Relaxed structures: P-3m1 MgI2(0001) on P-3m1 SnS2(0001)

3 cells of MgI2(0001) on 4 of SnS2(0001), with [01-10] along [11-20]; the film is strained by +1.8% and +1.8% in the plane and −0.8% along its normal. The learned potential PET-MAD placed the film on the substrate, for up to three pairs of terminations. DFT then relaxed up to 6 Å on each side of the interface, with the rest of the substrate held and the rest of the film rigid, and the same atoms of each slab alone.

The interface (18 I, 9 Mg, 32 S and 16 Sn atoms), relaxed in r2SCAN+rVV10:
75
Lattice="7.3279 0 0 -3.6639 6.3461 0 0 0 56" pbc="T T F"
S 1.834 1.06 7.442
S 5.498 1.06 7.442
S 0.002 4.234 7.442
S 3.666 4.234 7.442
Sn 0.002 0.003 8.906
Sn 3.666 0.003 8.906
Sn -1.83 3.176 8.906
Sn 1.834 3.176 8.906
S 0 2.118 10.37
S 3.664 2.118 10.37
S -1.832 5.291 10.37
S 1.832 5.291 10.37
S 1.832 1.058 13.367
S 5.496 1.058 13.367
S 0 4.231 13.367
S 3.664 4.231 13.367
Sn 0 0 14.831
Sn 3.664 0 14.831
Sn -1.832 3.173 14.831
Sn 1.832 3.173 14.831
S 0 2.115 16.294
S 3.664 2.115 16.294
S -1.832 5.288 16.294
S 1.832 5.288 16.294
S 1.832 1.058 19.295
S 5.496 1.058 19.295
S 0 4.231 19.295
S 3.664 4.231 19.295
Sn 0 0 20.759
Sn 3.664 0 20.759
Sn -1.832 3.173 20.759
Sn 1.832 3.173 20.759
S 0 2.115 22.222
S 3.664 2.115 22.222
S -1.832 5.288 22.222
S 1.832 5.288 22.222
S 1.827 1.053 25.218
S 5.497 1.061 25.219
S 0.005 4.225 25.218
S 3.665 4.228 25.221
Sn 1.831 3.172 26.683
Sn 5.496 3.168 26.686
Sn -3.66 6.345 26.684
Sn 0 6.343 26.673
S 3.647 2.109 28.141
S -1.822 5.274 28.143
S 1.839 5.301 28.139
S 0.001 2.114 28.156
I 1.208 0.101 31.715
I 4.894 2.206 31.719
I 1.204 4.306 31.721
Mg 6.102 0.092 33.359
Mg 2.431 2.203 33.361
Mg -1.227 4.317 33.361
I 3.656 0.09 34.994
I -0.007 2.203 35.01
I 3.657 4.32 34.994
I 1.216 0.089 38.515
I 4.88 2.204 38.515
I 1.216 4.32 38.515
Mg 6.102 0.09 40.157
Mg 2.438 2.205 40.157
Mg -1.226 4.321 40.157
I 3.659 0.089 41.798
I -0.005 2.204 41.798
I 3.659 4.32 41.798
I 1.212 0.082 45.316
I 4.875 2.197 45.316
I 1.212 4.313 45.316
Mg 6.098 0.082 46.952
Mg 2.434 2.198 46.952
Mg -1.23 4.313 46.952
I 3.656 0.082 48.58
I -0.008 2.197 48.58
I 3.656 4.313 48.58

The strained slab of P-3m1 MgI2(0001) alone (18 I and 9 Mg atoms), relaxed in r2SCAN+rVV10:
27
Lattice="7.3279 0 0 -3.6639 6.3461 0 0 0 30.24" pbc="T T F"
I 1.213 0.088 6.697
I 4.879 2.204 6.697
I 1.213 4.322 6.696
Mg 6.1 0.089 8.329
Mg 2.438 2.204 8.328
Mg -1.227 4.321 8.328
I 3.657 0.087 9.966
I -0.006 2.203 9.965
I 3.658 4.318 9.967
I 1.215 0.089 13.479
I 4.879 2.204 13.479
I 1.215 4.32 13.479
Mg 6.101 0.09 15.121
Mg 2.437 2.205 15.121
Mg -1.227 4.321 15.121
I 3.658 0.089 16.762
I -0.006 2.204 16.762
I 3.658 4.319 16.762
I 1.211 0.082 20.281
I 4.875 2.197 20.281
I 1.211 4.313 20.281
Mg 6.097 0.082 21.916
Mg 2.433 2.198 21.916
Mg -1.231 4.313 21.916
I 3.656 0.082 23.545
I -0.008 2.197 23.545
I 3.656 4.313 23.545
